Relaxed point defects in Zr2PdFe3 (R-3m)

Each is one defect in a periodic cell, named by the atoms that it adds and removes. Nearby atoms may have rearranged, and its site needn't be the most stable one. Unless it was free, the lattice is the bulk crystal's, which may come from another functional.

One Zr vacancy (Fe24Pd8Zr15), relaxed in r2SCAN:
47
Lattice="5.0016 -8.6629 0 -10.0031 0 0 5.0016 -2.8876 -8.5909" pbc="T T T"
Zr 5.002 -8.664 -8.035
Zr 0 -8.634 -8.041
Zr -2.474 -4.348 -8.041
Zr 2.475 -4.348 -8.041
Fe 1.266 -10.821 -6.572
Fe 8.737 -10.821 -6.572
Fe 5.002 -4.351 -6.572
Fe 3.755 -10.838 -6.49
Fe 6.249 -10.838 -6.49
Fe 2.496 -8.657 -6.49
Fe 7.508 -8.657 -6.49
Fe -1.251 -6.499 -6.475
Fe 1.251 -6.499 -6.475
Fe 3.743 -6.498 -6.49
Fe 6.261 -6.498 -6.49
Fe 0 -4.332 -6.475
Zr 5.002 -8.664 -4.898
Zr 0 -8.956 -4.838
Zr -2.753 -4.187 -4.838
Zr 2.754 -4.187 -4.838
Pd 0 -5.777 -4.363
Pd 2.515 -10.1 -4.349
Pd 7.489 -10.1 -4.349
Pd 5.002 -5.793 -4.349
Zr -2.419 -7.174 -3.808
Zr 2.42 -7.174 -3.808
Zr 0 -2.983 -3.808
Fe -1.279 -9.365 -2.2
Fe 1.28 -9.365 -2.2
Fe 3.766 -9.378 -2.229
Fe 6.238 -9.378 -2.229
Fe 0 -7.229 -2.194
Fe 5.002 -7.238 -2.229
Fe -3.747 -5.091 -2.2
Fe -1.258 -5.05 -2.194
Fe 1.258 -5.05 -2.194
Fe 3.747 -5.091 -2.2
Fe -2.467 -2.875 -2.2
Fe 2.468 -2.875 -2.2
Zr -5.001 -2.889 -0.906
Zr -2.504 -7.223 -0.647
Zr 2.505 -7.223 -0.647
Zr 0 -2.885 -0.647
Pd 0 -8.677 -0.051
Pd 5.002 -8.664 -0.093
Pd -2.511 -4.327 -0.051
Pd 2.512 -4.327 -0.051

One Fe vacancy (Fe23Pd8Zr16, net moment 1.3 μB), relaxed in r2SCAN:
47
Lattice="5.0016 -8.6629 0 -10.0031 0 0 5.0016 -2.8876 -8.5909" pbc="T T T"
Zr -2.501 -4.334 -8.061
Zr -0.011 -8.665 -8.008
Zr 5.013 -8.665 -8.008
Zr 2.501 -4.298 -7.906
Fe -1.245 -6.501 -6.455
Fe 6.247 -6.501 -6.455
Fe 1.253 -10.827 -6.449
Fe 3.749 -10.827 -6.449
Fe 2.501 -8.663 -6.443
Fe 7.502 -8.663 -6.443
Fe 1.253 -6.499 -6.437
Fe 3.749 -6.499 -6.437
Fe 0 -4.331 -6.443
Fe 5.002 -4.331 -6.443
Fe -6.247 -2.162 -6.431
Fe 1.245 -2.162 -6.431
Zr -2.501 -4.365 -4.98
Zr -0.011 -8.66 -4.879
Zr 5.013 -8.66 -4.879
Zr 2.501 -4.329 -4.826
Pd -4.999 -5.774 -4.295
Pd -0.003 -5.774 -4.295
Pd -2.501 -1.491 -4.27
Pd -7.502 -1.445 -4.289
Zr -2.501 -7.199 -3.708
Zr 2.501 -7.233 -3.706
Zr -4.977 -2.882 -3.725
Zr -0.025 -2.882 -3.725
Fe -6.238 -0.726 -2.152
Fe -3.743 -0.731 -2.155
Fe -1.259 -0.731 -2.155
Fe 1.237 -0.726 -2.152
Fe 0 -7.219 -2.148
Fe 5.002 -7.219 -2.148
Fe -6.238 -5.049 -2.143
Fe -3.743 -5.044 -2.141
Fe -1.259 -5.044 -2.141
Fe 1.237 -5.049 -2.143
Fe 2.501 -2.888 -2.148
Zr -2.501 -7.205 -0.589
Zr 2.501 -7.239 -0.587
Zr -4.977 -2.893 -0.571
Zr -0.025 -2.893 -0.571
Pd -2.501 -4.284 -0.026
Pd 2.501 -4.33 -0.006
Pd -4.999 -0.001 0
Pd -0.003 -0.001 0

One Pd vacancy (Fe24Pd7Zr16), relaxed in r2SCAN:
47
Lattice="5.0016 -8.6629 0 -10.0031 0 0 5.0016 -2.8876 -8.5909" pbc="T T T"
Zr 0 -8.688 -7.999
Zr 5.002 -8.663 -8.022
Zr -2.522 -4.319 -7.999
Zr 2.522 -4.319 -7.999
Fe 1.234 -10.838 -6.509
Fe 8.769 -10.838 -6.509
Fe 5.002 -4.312 -6.509
Fe 3.747 -10.825 -6.444
Fe 6.256 -10.825 -6.444
Fe 2.501 -8.668 -6.444
Fe 7.502 -8.668 -6.444
Fe -1.256 -6.5 -6.445
Fe 1.256 -6.5 -6.445
Fe 3.756 -6.495 -6.444
Fe 6.247 -6.495 -6.444
Fe 0 -4.325 -6.445
Zr 0 -8.669 -4.882
Zr 5.002 -8.663 -4.879
Zr -2.506 -4.328 -4.882
Zr 2.506 -4.328 -4.882
Pd 0 -5.775 -4.296
Pd 5.002 -5.775 -4.295
Pd -2.501 -1.444 -4.295
Pd 2.501 -1.444 -4.295
Zr -2.506 -7.222 -3.709
Zr 2.506 -7.222 -3.709
Zr -5.002 -2.888 -3.711
Zr 0 -2.882 -3.709
Fe -5.002 -7.238 -2.082
Fe 0 -7.225 -2.146
Fe -6.247 -5.056 -2.147
Fe -3.756 -5.056 -2.147
Fe -1.256 -5.05 -2.146
Fe 1.256 -5.05 -2.146
Fe -7.502 -2.882 -2.147
Fe -2.501 -2.882 -2.147
Fe -8.769 -0.712 -2.082
Fe -6.256 -0.725 -2.147
Fe -3.747 -0.725 -2.147
Fe -1.234 -0.712 -2.082
Zr -2.522 -7.231 -0.592
Zr 2.522 -7.231 -0.592
Zr -5.002 -2.888 -0.568
Zr 0 -2.864 -0.592
Pd -2.501 -4.332 0
Pd 2.501 -4.332 0
Pd -5.002 0 0
